Relaxed point defects in ReB3 (P-6m2)

Each is one defect in a periodic cell, named by the atoms that it adds and removes. Nearby atoms may have rearranged, and its site needn't be the most stable one. Unless it was free, the lattice is the bulk crystal's, which may come from another functional.

One interstitial H atom (B9HRe3), relaxed in r2SCAN with the lattice free:
13
Lattice="4.4237 2.554 0 -8.8474 0 0 20.6439 0 4.5911" pbc="T T T"
Re -2.927 0.01 0.077
Re -1.419 2.507 0.077
Re 4.412 2.506 0.077
H 1.497 0.823 0.332
B 2.987 1.683 1.551
B 5.92 1.656 1.551
B 8.854 1.684 1.551
B 7.395 2.526 2.373
B 10.344 2.526 2.373
B 13.293 2.526 2.373
B 8.871 1.669 3.196
B 11.813 1.676 3.196
B 14.772 1.678 3.196
